Relaxed structures from a DFT study of these cases:
- Ni in place of one Si atom in the top plane of the Si-terminated PtSi(011) surface; axes b < a < c
- Ni in place of one Si atom 1.9 Å below the Si-terminated PtSi(011) surface; axes b < a < c
- Ni in place of one Si atom 3.1 Å below the Si-terminated PtSi(011) surface; axes b < a < c
- Ni in place of one Si atom 5.1 Å below the Si-terminated PtSi(011) surface; axes b < a < c

They can include metastable forms, forms that only their symmetry keeps from distorting, and reference structures, such as a clean host or a free molecule. Many lattices were held, and may come from another functional. Learned potentials proposed many of the starting structures, and made any amorphous part.

A slab (1 Ni, 32 Pt and 31 Si atoms), relaxed in rev-vdW-DF2 with the first 20 atoms held:
64
Lattice="8.9815 0 0 -1.863 8.7861 0 0 0 24.9" pbc="T T F"
Si 0.197 2.176 5.5
Si 5.962 3.749 5.5
Si 3.756 6.569 5.5
Si 0.54 8.143 5.5
Pt 2.426 1.629 6.359
Pt 6.959 1.682 6.359
Pt 5.985 6.022 6.359
Pt 1.537 6.075 6.359
Pt -0.69 4.241 6.709
Pt 3.758 4.189 6.709
Pt -1.664 8.582 6.709
Pt 2.869 8.634 6.709
Si 4.755 2.121 7.567
Si 1.539 3.695 7.567
Si -0.667 6.514 7.567
Si 5.098 8.088 7.567
Si 1.659 0.991 8.597
Si 7.425 2.565 8.597
Si 5.218 5.384 8.597
Si 2.002 6.958 8.597
Pt 8.392 0.525 9.509
Pt 2.973 4.907 9.509
Pt 7.42 4.855 9.541
Pt 3.852 0.467 9.553
Pt -0.223 7.438 9.734
Pt 5.18 3.041 9.779
Pt 0.727 3.068 9.822
Pt 4.282 7.471 9.798
Si 6.158 0.96 10.611
Si 0.747 5.358 10.613
Si 6.533 6.951 10.643
Si 2.965 2.56 10.677
Si 3.426 5.829 11.732
Si -0.145 1.417 11.773
Si 6.63 4.245 11.756
Si 1.178 8.652 11.781
Pt -1.049 8.095 12.418
Pt 4.383 3.755 12.604
Pt -0.151 3.684 12.687
Pt 3.4 8.094 12.66
Pt 6.57 1.897 12.774
Pt 1.199 6.263 12.788
Pt 5.691 6.277 12.827
Pt 2.133 1.926 12.851
Si -0.974 5.833 13.729
Si 5.613 8.632 13.688
Si 4.357 1.464 13.765
Si 2.132 4.176 13.75
Si 4.822 4.747 14.901
Si 2.597 7.562 14.944
Ni 7.113 7.552 14.857
Si 8.037 3.129 14.969
Pt 5.709 2.62 15.598
Pt 0.46 6.905 15.635
Pt 1.323 2.678 15.747
Pt 4.765 7.058 15.67
Si 1.238 0.279 15.838
Pt 7.899 0.919 15.824
Pt 7.085 5.141 15.819
Pt 2.617 5.186 15.839
Pt 3.531 0.879 15.938
Si 0.328 4.755 16.739
Si 5.783 0.298 16.76
Si 3.625 3.198 16.81

A slab (1 Ni, 32 Pt and 31 Si atoms), relaxed in rev-vdW-DF2 with the first 20 atoms held:
64
Lattice="8.9815 0 0 -1.863 8.7861 0 0 0 24.9" pbc="T T F"
Si 0.197 2.176 5.5
Si 5.962 3.749 5.5
Si 3.756 6.569 5.5
Si 0.54 8.143 5.5
Pt 2.426 1.629 6.359
Pt 6.959 1.682 6.359
Pt 5.985 6.022 6.359
Pt 1.537 6.075 6.359
Pt -0.69 4.241 6.709
Pt 3.758 4.189 6.709
Pt -1.664 8.582 6.709
Pt 2.869 8.634 6.709
Si 4.755 2.121 7.567
Si 1.539 3.695 7.567
Si -0.667 6.514 7.567
Si 5.098 8.088 7.567
Si 1.659 0.991 8.597
Si 7.425 2.565 8.597
Si 5.218 5.384 8.597
Si 2.002 6.958 8.597
Pt 3.861 0.471 9.527
Pt 8.394 0.521 9.509
Pt 2.978 4.91 9.513
Pt 7.409 4.86 9.535
Pt -0.218 7.43 9.742
Pt 5.194 3.035 9.8
Pt 0.72 3.074 9.796
Pt 4.292 7.468 9.81
Si 6.168 0.953 10.646
Si 2.968 2.57 10.647
Si 0.747 5.35 10.625
Si 6.533 6.949 10.644
Si 3.415 5.849 11.74
Si -0.143 1.417 11.759
Si 6.594 4.257 11.754
Si 1.199 8.659 11.757
Pt -1.029 8.055 12.429
Pt -0.181 3.709 12.632
Pt 4.377 3.783 12.627
Pt 3.407 8.142 12.642
Pt 2.12 1.939 12.804
Pt 6.609 1.874 12.827
Pt 1.21 6.266 12.803
Pt 5.677 6.348 12.857
Si 4.347 1.466 13.725
Si -1.022 5.865 13.697
Si 2.085 4.166 13.764
Si 5.882 8.654 13.787
Ni 0.962 0.369 14.775
Si 7.919 3.169 14.945
Si 4.712 4.816 14.899
Si 2.487 7.598 14.904
Pt 5.584 2.702 15.564
Pt 1.208 2.762 15.629
Pt 0.282 6.94 15.563
Pt 4.763 7.143 15.609
Pt 3.339 0.862 15.762
Pt 2.528 5.285 15.829
Pt 6.966 5.289 15.787
Pt 7.694 0.967 15.93
Si 7.102 7.732 16.234
Si 5.521 0.379 16.726
Si 3.424 3.148 16.709
Si 0.24 4.761 16.702

A slab (1 Ni, 32 Pt and 31 Si atoms), relaxed in rev-vdW-DF2 with the first 20 atoms held:
64
Lattice="8.9815 0 0 -1.863 8.7861 0 0 0 24.9" pbc="T T F"
Si 0.197 2.176 5.5
Si 5.962 3.749 5.5
Si 3.756 6.569 5.5
Si 0.54 8.143 5.5
Pt 2.426 1.629 6.359
Pt 6.959 1.682 6.359
Pt 5.985 6.022 6.359
Pt 1.537 6.075 6.359
Pt -0.69 4.241 6.709
Pt 3.758 4.189 6.709
Pt -1.664 8.582 6.709
Pt 2.869 8.634 6.709
Si 4.755 2.121 7.567
Si 1.539 3.695 7.567
Si -0.667 6.514 7.567
Si 5.098 8.088 7.567
Si 1.659 0.991 8.597
Si 7.425 2.565 8.597
Si 5.218 5.384 8.597
Si 2.002 6.958 8.597
Pt 3.856 0.467 9.539
Pt 8.38 0.496 9.476
Pt 2.976 4.913 9.513
Pt 7.409 4.862 9.548
Pt 5.202 3.044 9.781
Pt 0.727 3.062 9.82
Pt -0.224 7.418 9.751
Pt 4.281 7.468 9.82
Si 2.985 2.576 10.629
Si 0.741 5.345 10.64
Si 6.159 0.95 10.656
Si 6.529 6.961 10.689
Si -0.158 1.492 11.651
Si 3.411 5.867 11.729
Si 6.624 4.265 11.781
Si 1.177 8.671 11.767
Pt -1.05 8.109 12.446
Pt 4.381 3.831 12.611
Pt -0.133 3.806 12.658
Pt 3.391 8.118 12.698
Pt 6.542 1.933 12.801
Pt 2.234 2.001 12.816
Pt 1.208 6.307 12.801
Pt 5.703 6.32 12.906
Si 4.372 1.476 13.793
Si 2.107 4.21 13.785
Si -1.01 5.971 13.762
Ni 0 1.392 13.897
Si 5.587 8.545 13.9
Si 4.729 4.779 14.924
Si 2.508 7.574 14.963
Si 7.924 3.143 15.053
Pt 5.594 2.652 15.623
Pt 0.287 7.003 15.584
Si 1.029 0.259 15.658
Pt 4.731 7.108 15.657
Pt 7.005 5.249 15.767
Pt 3.403 0.874 15.921
Pt 1.25 2.723 15.855
Pt 2.511 5.242 15.86
Pt 7.742 0.891 16.065
Si 0.214 4.84 16.731
Si 5.606 0.27 16.846
Si 3.504 3.192 16.84

A slab (1 Ni, 32 Pt and 31 Si atoms), relaxed in rev-vdW-DF2 with the first 20 atoms held:
64
Lattice="8.9815 0 0 -1.863 8.7861 0 0 0 24.9" pbc="T T F"
Si 0.197 2.176 5.5
Si 5.962 3.749 5.5
Si 3.756 6.569 5.5
Si 0.54 8.143 5.5
Pt 2.426 1.629 6.359
Pt 6.959 1.682 6.359
Pt 5.985 6.022 6.359
Pt 1.537 6.075 6.359
Pt -0.69 4.241 6.709
Pt 3.758 4.189 6.709
Pt -1.664 8.582 6.709
Pt 2.869 8.634 6.709
Si 4.755 2.121 7.567
Si 1.539 3.695 7.567
Si -0.667 6.514 7.567
Si 5.098 8.088 7.567
Si 1.659 0.991 8.597
Si 7.425 2.565 8.597
Si 5.218 5.384 8.597
Si 2.002 6.958 8.597
Pt 3.846 0.444 9.447
Pt 8.407 0.532 9.54
Pt 2.974 4.904 9.525
Pt 7.43 4.883 9.521
Pt 0.699 3.077 9.805
Pt 5.231 3.076 9.759
Pt -0.224 7.433 9.802
Pt 4.305 7.48 9.774
Si 2.941 2.607 10.615
Si 0.755 5.355 10.634
Si 6.525 6.953 10.635
Si 6.206 0.956 10.689
Si 3.446 5.778 11.742
Si -0.144 1.503 11.763
Si 6.635 4.264 11.76
Si 1.172 8.575 11.778
Ni 4.404 1.532 11.891
Pt -0.12 3.811 12.633
Pt 3.471 7.984 12.59
Pt -1.077 8.165 12.571
Pt 4.443 3.875 12.778
Pt 1.21 6.275 12.811
Pt 5.781 6.342 12.847
Pt 2.031 1.919 12.879
Pt 6.721 1.971 12.9
Si 2.178 4.165 13.727
Si -0.989 5.899 13.748
Si 5.614 8.616 13.698
Si 1.217 0.44 14.846
Si 2.56 7.659 14.819
Si 7.966 3.235 14.923
Si 4.792 4.841 14.972
Pt 3.468 0.96 15.643
Pt 5.707 2.713 15.621
Pt 1.268 2.778 15.63
Pt 0.292 7.104 15.577
Pt 4.842 7.162 15.672
Pt 7.959 0.92 15.761
Pt 7.037 5.347 15.837
Pt 2.518 5.362 15.78
Si 5.658 0.443 16.532
Si 3.503 3.216 16.616
Si 0.301 4.83 16.753
Si 7.105 7.665 16.754

A slab (1 Ni, 32 Pt and 31 Si atoms), relaxed in rev-vdW-DF2 with the first 20 atoms held:
64
Lattice="8.9815 0 0 -1.863 8.7861 0 0 0 24.9" pbc="T T F"
Si 0.197 2.176 5.5
Si 5.962 3.749 5.5
Si 3.756 6.569 5.5
Si 0.54 8.143 5.5
Pt 2.426 1.629 6.359
Pt 6.959 1.682 6.359
Pt 5.985 6.022 6.359
Pt 1.537 6.075 6.359
Pt -0.69 4.241 6.709
Pt 3.758 4.189 6.709
Pt -1.664 8.582 6.709
Pt 2.869 8.634 6.709
Si 4.755 2.121 7.567
Si 1.539 3.695 7.567
Si -0.667 6.514 7.567
Si 5.098 8.088 7.567
Si 1.659 0.991 8.597
Si 7.425 2.565 8.597
Si 5.218 5.384 8.597
Si 2.002 6.958 8.597
Pt 8.389 0.532 9.523
Pt 2.965 4.897 9.485
Pt 7.415 4.854 9.502
Pt 3.848 0.462 9.551
Pt 5.19 3.02 9.794
Pt 0.732 3.072 9.805
Pt -0.221 7.446 9.76
Pt 4.306 7.459 9.753
Si 0.741 5.366 10.613
Si 6.549 6.958 10.624
Si 6.134 0.939 10.694
Si 2.982 2.552 10.696
Si -0.191 1.473 11.731
Si 6.58 4.25 11.719
Si 3.402 5.766 11.7
Si 3.154 0.011 11.906
Pt 3.51 7.995 12.477
Pt -0.187 3.804 12.581
Pt 4.357 3.764 12.602
Pt -1.024 8.182 12.564
Pt 6.643 1.936 12.828
Pt 1.969 1.977 12.822
Pt 1.203 6.315 12.775
Pt 5.753 6.313 12.811
Ni 4.321 1.23 13.62
Si 2.134 4.208 13.671
Si -1.007 5.902 13.697
Si 5.646 8.61 13.653
Si 4.743 4.798 14.846
Si 2.494 7.779 14.776
Si 1.2 0.473 14.867
Si 7.903 3.242 14.877
Pt 0.26 7.112 15.537
Pt 5.657 2.695 15.61
Pt 1.206 2.808 15.59
Pt 4.765 7.164 15.56
Pt 7.908 0.92 15.732
Pt 2.495 5.377 15.706
Pt 6.969 5.354 15.776
Pt 3.35 0.967 15.969
Si 5.641 0.423 16.581
Si 3.456 3.283 16.646
Si 0.25 4.854 16.683
Si 7.034 7.644 16.698

A slab (1 Ni, 32 Pt and 31 Si atoms), relaxed in rev-vdW-DF2 with the first 20 atoms held:
64
Lattice="8.9815 0 0 -1.863 8.7861 0 0 0 24.9" pbc="T T F"
Si 0.197 2.176 5.5
Si 5.962 3.749 5.5
Si 3.756 6.569 5.5
Si 0.54 8.143 5.5
Pt 2.426 1.629 6.359
Pt 6.959 1.682 6.359
Pt 5.985 6.022 6.359
Pt 1.537 6.075 6.359
Pt -0.69 4.241 6.709
Pt 3.758 4.189 6.709
Pt -1.664 8.582 6.709
Pt 2.869 8.634 6.709
Si 4.755 2.121 7.567
Si 1.539 3.695 7.567
Si -0.667 6.514 7.567
Si 5.098 8.088 7.567
Si 1.659 0.991 8.597
Si 7.425 2.565 8.597
Si 5.218 5.384 8.597
Si 2.002 6.958 8.597
Pt 3.938 0.493 9.348
Pt 8.386 0.549 9.521
Pt 2.936 4.916 9.488
Pt 7.416 4.85 9.499
Pt 0.768 3.077 9.82
Pt 5.148 3.058 9.808
Pt 4.313 7.446 9.773
Pt -0.222 7.467 9.752
Si 6.115 0.942 10.625
Si 0.734 5.403 10.615
Si 6.558 6.961 10.638
Si 2.957 2.317 10.734
Ni 3.035 0.091 11.729
Si -0.191 1.482 11.738
Si 6.526 4.259 11.694
Si 3.321 5.865 11.698
Pt 3.503 8.11 12.533
Pt -0.261 3.783 12.588
Pt 4.285 3.791 12.567
Pt -1.151 8.193 12.584
Pt 6.537 1.936 12.809
Pt 1.143 6.349 12.785
Pt 5.668 6.281 12.81
Pt 1.951 2.068 12.951
Si 4.225 1.343 13.439
Si 2.038 4.295 13.692
Si -1.065 5.905 13.678
Si 5.635 8.6 13.662
Si 1.123 0.439 14.837
Si 4.673 4.8 14.848
Si 2.443 7.605 14.77
Si 7.881 3.231 14.884
Pt 5.608 2.688 15.552
Pt 0.183 7.084 15.558
Pt 4.724 7.147 15.552
Pt 3.391 0.947 15.669
Pt 7.847 0.913 15.741
Pt 1.157 2.766 15.667
Pt 2.427 5.318 15.775
Pt 6.921 5.331 15.765
Si 5.59 0.397 16.638
Si 3.425 3.221 16.68
Si 0.177 4.817 16.735
Si 6.965 7.63 16.7

A slab (1 Ni, 32 Pt and 31 Si atoms), relaxed in rev-vdW-DF2 with the first 20 atoms held:
64
Lattice="8.9815 0 0 -1.863 8.7861 0 0 0 24.9" pbc="T T F"
Si 0.197 2.176 5.5
Si 5.962 3.749 5.5
Si 3.756 6.569 5.5
Si 0.54 8.143 5.5
Pt 2.426 1.629 6.359
Pt 6.959 1.682 6.359
Pt 5.985 6.022 6.359
Pt 1.537 6.075 6.359
Pt -0.69 4.241 6.709
Pt 3.758 4.189 6.709
Pt -1.664 8.582 6.709
Pt 2.869 8.634 6.709
Si 4.755 2.121 7.567
Si 1.539 3.695 7.567
Si -0.667 6.514 7.567
Si 5.098 8.088 7.567
Si 1.659 0.991 8.597
Si 7.425 2.565 8.597
Si 5.218 5.384 8.597
Si 2.002 6.958 8.597
Pt 3.896 0.519 9.466
Pt 8.388 0.537 9.527
Pt 2.957 4.887 9.499
Pt 7.414 4.87 9.487
Pt -0.201 7.474 9.727
Pt 0.721 3.091 9.775
Pt 5.181 3.053 9.788
Pt 4.282 7.45 9.754
Si 2.959 2.453 10.636
Si 0.73 5.393 10.562
Si 6.553 6.98 10.621
Si 6.108 0.931 10.655
Si -0.143 1.449 11.735
Si 6.553 4.264 11.679
Si 3.334 5.899 11.711
Pt 3.502 8.164 12.508
Pt -0.245 3.755 12.563
Pt 4.335 3.815 12.585
Pt -1.163 8.136 12.551
Pt 1.123 6.236 12.716
Pt 6.612 1.935 12.813
Pt 2.039 2.075 12.775
Pt 5.661 6.276 12.791
Ni 1.147 8.586 13.518
Si 4.362 1.559 13.663
Si 2.053 4.246 13.692
Si -1.06 5.89 13.685
Si 5.644 8.578 13.652
Si 1.221 0.397 14.894
Si 7.95 3.203 14.866
Si 4.714 4.776 14.87
Si 2.515 7.58 14.988
Pt 1.225 2.723 15.623
Pt 5.678 2.662 15.575
Pt 4.804 7.121 15.557
Pt 7.917 0.884 15.734
Pt 0.229 7.004 15.668
Pt 2.476 5.267 15.792
Pt 6.963 5.283 15.766
Pt 3.451 0.966 15.9
Si 5.699 0.389 16.723
Si 7.02 7.59 16.714
Si 3.481 3.22 16.774
Si 0.217 4.745 16.755
